Relaxed structures from a DFT study of one Ca atom on free-standing graphene with a four-atom hole (one C and its three neighbours) whose 6 rim atoms each carry one H

They can include metastable forms and reference structures, such as a clean host or a free molecule. Learned potentials proposed many of the starting structures, and made any amorphous part.

A slab (C68CaH6), relaxed in r2SCAN+rVV10:
75
Lattice="14.7285 0 0 -7.3642 12.7552 0 0 0 14" pbc="T T F"
H -6.288 11.175 5.552
H -5.457 12.618 5.553
C 2.587 0.131 6.348
C 8.545 10.448 6.343
H 0.406 1.781 6.379
H 6.025 11.513 6.371
C -4.905 9.874 6.619
C -3.668 10.621 6.647
C -3.64 12.066 6.622
C 2.516 1.492 6.766
C 1.305 2.192 6.845
C 7.331 9.83 6.758
C 6.118 10.528 6.837
C -2.453 9.919 6.932
C -4.902 8.494 6.982
C -2.443 12.753 6.985
C -3.677 7.794 7.125
C 8.595 7.783 7.146
C -2.45 8.503 7.094
C 7.36 8.466 7.15
C -1.225 10.625 7.094
C -1.224 12.042 7.126
C 4.921 1.419 7.15
C 3.712 2.148 7.157
C 7.36 -0.001 7.29
C 7.36 1.417 7.345
C 6.136 2.126 7.314
C 1.227 3.543 7.274
C 9.817 5.672 7.344
C -3.684 6.382 7.29
C 8.591 6.378 7.311
C -1.227 7.795 7.268
C 6.134 7.788 7.345
C 0 8.503 7.309
C 0 9.92 7.267
C 4.909 9.921 7.266
C 8.575 2.131 7.444
C 3.686 3.549 7.351
C 6.133 3.543 7.405
C 8.581 3.549 7.443
C 2.453 4.255 7.392
C 4.909 4.255 7.437
C 7.357 4.255 7.429
C 9.806 4.262 7.444
C -2.459 5.674 7.39
C 7.362 5.672 7.403
C -1.23 6.381 7.39
C 1.224 6.377 7.443
C 6.134 6.375 7.434
C 1.225 7.796 7.405
C 2.454 8.506 7.44
C 4.906 8.503 7.386
C 1.223 10.629 7.387
C 1.221 12.048 7.388
C 9.799 0.008 7.533
C 9.797 1.425 7.548
C 11.028 3.558 7.549
C -0.003 4.24 7.492
C 12.257 4.264 7.536
C -0.003 5.658 7.455
C 2.451 5.67 7.485
C 4.907 5.67 7.487
C 3.68 6.379 7.508
C 3.679 7.797 7.481
C 2.462 9.929 7.451
C 3.691 10.637 7.486
C 11.005 2.149 7.662
C -1.249 3.545 7.697
C 3.67 12.064 7.692
Ca -6.835 12.447 7.656
C 12.205 1.456 7.978
C 12.151 0.056 8.067
C 13.39 2.203 8.071
H -0.431 1.736 8.448
H 5.645 12.258 8.444

A slab (C68CaH6), relaxed in r2SCAN+rVV10:
75
Lattice="14.7285 0 0 -7.3642 12.7552 0 0 0 14" pbc="T T F"
H -6.222 11.43 5.285
C 8.537 10.445 5.72
H 6.084 11.56 5.717
C 7.303 9.817 5.976
C 6.081 10.515 5.999
C -4.973 9.873 6.095
C 7.316 8.447 6.335
C -3.735 10.613 6.261
C 8.547 7.762 6.422
C 9.772 8.472 6.365
C -2.505 9.912 6.42
C 4.889 9.918 6.425
C -3.737 12.033 6.399
H 0.346 1.584 6.534
C -3.728 7.783 6.531
C 6.09 7.775 6.518
C -2.497 8.493 6.526
C -1.266 10.619 6.515
C -1.257 12.033 6.501
C -2.489 12.741 6.465
C 2.435 1.45 6.63
C 4.882 1.422 6.56
C 7.327 1.412 6.626
C 6.102 2.126 6.622
C 3.666 2.155 6.637
C 7.317 5.66 6.63
C 6.091 6.367 6.632
C 8.545 6.359 6.583
C 4.871 8.494 6.558
C -0.034 9.915 6.622
C -0.034 12.75 6.586
C 2.459 0.033 6.667
C 8.539 2.125 6.719
C 1.243 2.152 6.7
C 6.092 3.545 6.666
C 8.54 3.541 6.72
C 3.643 3.564 6.73
C 7.316 4.248 6.672
C 4.871 4.261 6.705
C 4.867 5.672 6.716
C 9.769 5.663 6.677
C 10.998 6.373 6.678
C -1.271 7.79 6.68
C 1.19 7.795 6.74
C 3.646 7.797 6.697
C -0.04 8.5 6.682
C 2.419 8.505 6.694
C 2.438 9.931 6.684
C 1.194 10.628 6.672
C 3.667 10.642 6.685
C 1.194 12.045 6.665
C 9.772 0.004 6.808
C 9.759 1.419 6.842
C 2.411 4.263 6.841
C 9.76 4.254 6.772
C -2.506 5.668 6.824
C 2.412 5.677 6.84
C -1.276 6.377 6.831
C 1.183 6.377 6.836
C 3.642 6.382 6.762
H -5.854 12.301 6.799
C 1.181 3.539 6.893
C 10.978 3.554 6.934
C -0.048 5.657 6.926
C 3.651 12.062 6.944
C 10.954 2.146 7.023
C 12.205 4.262 6.99
C -0.054 4.245 7.065
C -1.312 3.547 7.248
C 12.129 0.043 7.366
C 12.136 1.451 7.382
C 13.298 2.206 7.629
H 5.674 12.28 7.64
H -0.59 1.686 8.057
Ca 3.731 0.528 8.715

A slab (C68CaH6), relaxed in r2SCAN+rVV10:
75
Lattice="14.7285 0 0 -7.3642 12.7552 0 0 0 14" pbc="T T F"
H -6.075 11.507 5.548
H 6.064 11.508 5.559
C 6.12 10.492 5.943
C 8.601 10.492 5.936
C 7.361 9.839 6.031
C -4.921 9.898 6.314
C 4.915 9.897 6.324
Ca -0.004 0.575 6.367
C 7.361 8.454 6.351
C 7.362 1.411 6.529
C 6.13 7.769 6.468
C 8.593 7.769 6.463
C 4.904 8.48 6.485
C 9.819 8.48 6.477
C -3.697 10.63 6.52
C 3.692 10.63 6.531
C -1.231 12.04 6.533
C 1.226 12.04 6.538
C -0.003 12.75 6.51
C 6.137 2.121 6.579
C 8.586 2.121 6.581
C 6.132 3.536 6.61
C 8.591 3.536 6.61
C 7.361 4.241 6.585
C 7.361 5.654 6.571
C 6.131 6.358 6.572
C 8.592 6.358 6.568
C -3.683 7.786 6.625
C 3.678 7.785 6.633
C -2.456 8.497 6.627
C 2.45 8.497 6.634
C -2.468 9.92 6.56
C -0.003 9.915 6.615
C 2.463 9.92 6.569
C -1.232 10.624 6.575
C 1.227 10.624 6.58
C -2.455 12.75 6.622
C 2.45 12.75 6.631
C 4.914 1.415 6.664
C 9.809 1.415 6.669
C 4.906 4.248 6.702
C 9.817 4.248 6.701
C 4.905 5.662 6.672
C 9.818 5.662 6.668
C 3.677 6.372 6.729
C 11.047 6.372 6.724
C -0.003 8.501 6.712
C -3.685 12.042 6.738
C 3.68 12.042 6.749
C -1.23 7.792 6.751
C 1.224 7.792 6.754
C 3.713 2.138 6.856
C 11.009 2.139 6.861
C 3.687 3.549 6.864
C 11.036 3.549 6.865
C -2.455 5.671 6.89
C 2.45 5.671 6.893
C -1.228 6.379 6.924
C 1.223 6.379 6.926
C 2.456 4.26 7.031
C 12.267 4.261 7.03
C -0.003 5.668 7.087
C 2.549 0.031 7.168
C 12.174 0.032 7.177
C 2.547 1.43 7.246
C 12.176 1.431 7.253
C -1.269 3.566 7.394
C 1.262 3.565 7.392
C -0.003 4.264 7.369
H -5.62 12.212 7.636
H 5.615 12.214 7.646
C 1.403 2.171 7.661
C 13.318 2.174 7.667
H -0.829 1.716 8.452
H 0.829 1.713 8.452
